Relaxed surfaces of AgGaGeSiP4 (I-4)

Miller indices refer to the conventional cell with roughly a = 5.5 Å, c = 10.8 Å. A slab's termination, or an adsorbate's site, needn't be the most stable one. Unless it was free, the lattice is the bulk crystal's, which may come from another functional.

A (103) slab (8 Ag, 8 Ga, 8 Ge, 32 P and 8 Si atoms), relaxed in r2SCAN with the first 22 atoms held:
64
Lattice="10.1774 0 0 2.9345 10.5286 0 0 0 26.3898" pbc="T T F"
P 4.249 0.334 11.284
P 5.716 5.599 11.284
Ag 7.149 3.681 11.696
Ag 8.617 8.945 11.696
P 9.424 4.458 12.051
P 10.891 9.722 12.051
Si 10.771 2.671 12.446
Si 12.238 7.936 12.446
P 2.718 3.397 12.791
P 4.185 8.662 12.791
Ge 4.215 1.662 13.195
Ge 5.682 6.926 13.195
P 6.338 2.496 13.656
P 7.805 7.76 13.656
Ga 7.836 0.653 13.944
Ga 9.303 5.917 13.944
P 10.024 1.561 14.282
P 11.491 6.826 14.282
Ag 2.747 4.907 14.694
Ag 4.215 10.172 14.694
P 3.555 0.42 15.049
P 5.022 5.685 15.049
P 4.94 0.261 7.688
Ge 2.63 0.098 7.865
P 5.79 4.897 7.971
P 10.021 4.364 8.145
P 11.43 9.74 8.113
Ag 1.515 2.509 8.63
Ga 7.814 3.79 8.585
Ga 9.26 9.126 8.591
P 4.083 3.6 8.903
Ag 2.743 8.032 8.934
P 5.092 8.576 8.959
Si 6.309 6.673 9.42
Si 5.03 1.58 9.49
P 8.472 7.292 9.779
P 7.16 2.05 9.934
Ge 8.679 0.316 10.104
Ge 10.08 5.58 10.09
P 0.621 1.287 10.602
P 2.007 6.503 10.639
Ga 3.543 4.711 10.94
Ga 4.992 9.951 10.94
Si 6.328 3.913 15.437
Si 7.858 9.147 15.426
P 8.434 4.666 15.844
P 9.967 9.926 15.864
Ge 9.782 2.822 16.215
Ge 11.46 8.101 16.25
P 1.822 3.468 16.468
P 3.514 8.73 16.621
Ga 3.525 1.916 16.888
Ga 5.158 7 16.995
P 5.417 3.252 17.435
P 7.226 8.13 17.35
Si 2.416 5.247 17.516
Ag 8.937 6.377 17.494
Si 0.777 0.109 17.634
Ag 6.79 0.939 17.782
P 9.288 1.496 18.028
P 11.216 6.835 18.19
P 4.488 5.113 18.399
Ge 7.554 10.092 18.633
P 2.604 0.74 18.757

A (103) slab (4 Ag, 4 Ga, 4 Ge, 16 P and 4 Si atoms), relaxed in r2SCAN with the first 12 atoms held:
32
Lattice="5.465 0 0 -2.7325 9.8037 0 0 0 25.9855" pbc="T T F"
Ga 0 2.139 10.947
P 4.002 4.003 11.284
Ag 0 5.899 11.696
P -1.359 7.881 12.051
Si 0 9.658 12.446
P 1.463 1.706 12.791
Ge 2.732 3.614 13.195
P 1.359 5.435 13.656
Ga 2.732 7.373 13.944
P 1.27 9.237 14.282
Ag 0 1.329 14.694
P 4.106 3.311 15.049
P 3.898 4.738 7.656
Ge 4.682 2.525 7.786
P -1.411 8.593 8.19
Ga -0.365 6.566 8.555
Ag 2.793 0.77 8.678
P 1.249 2.655 8.998
Si 2.633 4.415 9.46
P 1.539 6.331 9.853
Ge 2.854 8.268 10.109
P 4.121 0.214 10.648
Si -0.013 5.064 15.438
P -1.332 6.891 15.898
Ge 0.074 8.78 16.241
P 1.696 0.991 16.516
Ga 2.814 3.057 16.974
P 0.887 4.399 17.445
Si -0.221 0.933 17.49
Ag 2.297 6.631 17.558
P 1.42 8.912 18.128
P -0.666 2.966 18.403

A (001) slab (3 Ag, 3 Ga, 3 Ge, 12 P and 3 Si atoms), relaxed in r2SCAN with the first 8 atoms held:
24
Lattice="5.465 0 0 0 5.465 0 0 0 29.1471" pbc="T T F"
P 1.463 1.359 12.577
P 4.002 4.106 12.577
Si 2.732 0 13.881
Ga 0 2.732 13.881
P 4.092 1.27 15.186
P 1.373 4.195 15.186
Ge 0 0 16.57
Ag 2.732 2.732 16.57
P 0.749 0.841 7.253
P 4.709 4.617 7.253
Ga 2.73 5.463 8.428
Si 5.463 2.73 8.508
P 4.064 1.487 9.803
P 1.397 3.975 9.802
Ag 0 0 11.172
Ge 2.732 2.732 11.2
P 1.276 1.383 17.926
P 4.196 4.094 17.987
Ga 2.706 0.038 19.254
Si 0.032 2.709 19.259
P 4.024 1.567 20.562
P 1.415 3.954 20.597
Ag 5.086 5.167 21.599
Ge 3.254 3.327 21.876

A (110) slab (3 Ag, 3 Ga, 3 Ge, 12 P and 3 Si atoms), relaxed in r2SCAN with the first 8 atoms held:
24
Lattice="6.6217 0 0 -2.1114 6.2761 0 0 0 24.1973" pbc="T T F"
Ag 0 0 11.138
P 0.04 2.428 11.064
Ge 2.255 3.138 11.138
P 2.222 5.464 11.211
P 3.337 2.271 13.006
Si 3.311 0 13.07
Ga -1.056 3.138 13.07
P -0.944 5.528 13.133
P 2.148 5.694 7.068
P -0.214 2.383 7.264
Ag 1.993 3.342 7.633
Ge 6.224 0.173 7.789
P -0.989 5.399 9.112
Si -1.035 3.123 9.179
Ga 1.244 6.262 9.154
P 3.445 2.372 9.295
P 2.291 5.505 14.9
Ge 6.602 0.045 15.014
P 0.049 2.39 15.064
Ag 2.539 3.006 15.296
Si 5.078 3.248 16.392
Ga 3.043 0.304 16.475
P -1.189 5.447 16.986
P 3.496 2.3 17.579

A (102) slab (6 Ag, 6 Ga, 6 Ge, 24 P and 6 Si atoms), relaxed in r2SCAN with the first 16 atoms held:
48
Lattice="5.465 0 0 0 15.3336 0 0 0 24.1176" pbc="T T F"
P 1.373 3.837 11.033
P 1.463 7.541 11.048
P 1.27 15.217 11.038
Ag 2.732 1.824 11.072
Si 2.732 5.657 11.072
Ge 2.732 9.49 11.072
Ga 2.732 13.324 11.072
P 1.359 11.366 11.168
P 4.106 9.556 12.949
Ga 0 3.709 12.988
P 4.002 5.603 12.955
Ag 0 7.543 12.988
Si 0 11.376 12.988
P 4.195 13.26 12.965
Ge 0 15.209 12.988
P 4.092 1.752 13.085
P 1.584 11.432 6.645
P 1.038 7.95 7.016
P 1.191 3.686 7.073
P 1.192 15.198 7.288
Ag 2.271 5.875 7.512
Si 2.217 9.611 7.744
Ge 2.369 13.258 7.711
Ga 2.378 1.879 7.847
Ag 0.323 11.442 8.873
Ge 0.076 3.827 9.064
Ga 5.462 7.574 9.083
P 4.023 9.592 9.13
P 4.264 1.82 9.171
P 4.049 5.658 9.192
P 4.149 13.328 9.168
Si 5.424 15.241 9.179
P 1.299 11.445 14.821
P 1.416 3.604 14.935
Ge 2.77 5.494 14.945
P 1.5 7.488 14.927
Ga 2.688 9.516 14.867
P 1.439 15.208 14.865
Si 2.773 1.764 14.988
Ag 3.046 13.249 15.195
Si 5.103 7.562 16.02
Ge 5.053 11.467 16.359
Ga 5.052 15.158 16.398
Ag 5.052 3.565 16.545
P 4.06 5.822 16.825
P 4.064 9.41 16.811
P 3.675 1.581 16.988
P 4.265 13.223 17.458

A (101) slab (6 Ag, 6 Ga, 6 Ge, 24 P and 6 Si atoms), relaxed in r2SCAN with the first 22 atoms held:
48
Lattice="6.6217 0 0 -2.1114 9.9559 0 0 0 29.6495" pbc="T T F"
Ag 4.367 1.022 11.487
Ag 0 6 11.487
P 3.285 3.117 12.072
P -1.081 8.095 12.072
Ga 1.056 2.522 12.705
Ga 3.311 7.5 12.705
P -0.04 4.526 13.419
P 2.215 9.504 13.419
Ge 4.367 4.021 13.923
Ge 0 8.999 13.923
P 0.944 0.966 14.521
P 3.2 5.944 14.521
Si 5.422 0.543 15.141
Si 1.056 5.521 15.141
P 4.4 2.499 15.683
P 0.034 7.477 15.683
Ag 2.111 2.043 16.359
Ag 4.367 7.021 16.359
P 1.03 4.139 16.944
P 3.285 9.117 16.944
Ga 5.422 3.543 17.577
Ga 1.056 8.521 17.577
P 5.776 1.288 7.612
P 4.324 9.219 8.356
P 2.343 3.595 8.456
Ga 3.692 1.705 8.587
Ge 0.12 2.942 9.106
Ge 2.467 8.166 9.292
P 5.537 4.917 9.417
P 0.935 9.773 9.708
Si 3.502 4.482 10.22
Si -1.202 9.579 10.38
P 2.364 6.427 10.781
P 0.033 1.566 10.933
P 4.324 5.514 18.196
P 2.046 0.564 18.335
Ge 6.427 0.075 18.834
Ge 2.156 4.984 18.846
P 0.978 6.951 19.354
P 5.271 2.054 19.477
Si -1.096 6.19 20.033
Si 3.08 1.696 20.065
P 4.405 8.215 20.518
P 2.197 3.65 20.713
Ag -0.292 3.89 20.825
Ag 1.987 8.452 21.014
Ga -0.455 9.363 21.356
P 3.302 0.655 22.087

A (100) slab (8 Ag, 8 Ga, 8 Ge, 32 P and 8 Si atoms), relaxed in r2SCAN with the first 24 atoms held:
64
Lattice="10.7543 0 0 0 10.9299 0 0 0 25.3441" pbc="T T F"
Si 2.689 0 11.306
Ga 8.066 0 11.306
Ge 0 2.732 11.306
Ag 5.377 2.732 11.306
Si 2.689 5.465 11.306
Ga 8.066 5.465 11.306
Ge 0 8.197 11.306
Ag 5.377 8.197 11.306
P 1.384 1.359 12.576
P 1.384 6.824 12.576
P 9.37 4.002 12.679
P 3.993 4.195 12.665
P 9.37 9.467 12.679
P 3.993 9.66 12.665
P 6.762 1.373 12.769
P 6.762 6.838 12.769
Ag 0 0 14.038
Ge 5.377 0 14.038
Ga 2.689 2.732 14.038
Si 8.066 2.732 14.038
Ag 0 5.465 14.038
Ge 5.377 5.465 14.038
Ga 2.689 8.197 14.038
Si 8.066 8.197 14.038
P 8.49 4.721 7.061
P 6.236 1.951 7.332
P 4.596 3.492 7.305
P 7.077 6.455 7.373
Ga 2.985 8.345 8.125
Ge 5.151 10.745 8.178
Ag 10.417 5.039 8.538
Si 7.817 3.105 8.554
Ge 5.376 5.33 8.613
Ag 0.021 0.097 9.097
Ga 3.28 2.893 9.139
Si 7.701 7.845 9.059
P 6.792 9.713 9.687
P 9.19 1.658 9.817
P 3.919 6.686 9.839
P 9.47 6.869 9.947
P 4.143 0.991 10
P 1.424 4.107 9.967
P 1.517 9.458 10.011
P 6.68 4.195 10.074
P 9.521 1.741 15.344
P 6.894 4.204 15.334
P 1.303 9.468 15.27
P 4.093 6.793 15.398
P 6.801 9.555 15.377
P 3.813 1.074 15.527
P 9.296 6.976 15.505
P 1.415 3.95 15.657
Ag 5.399 2.636 16.247
Ga 8.657 10.77 16.205
Si 2.324 5.817 16.285
Ge 10.753 8.332 16.731
Ag 5.04 8.623 16.806
Si 2.44 10.558 16.79
Ge 10.528 2.917 17.166
Ga 8.362 5.317 17.219
P 0.859 0.781 18.012
P 1.7 7.207 17.971
P 9.973 10.171 18.039
P 3.113 8.942 18.283
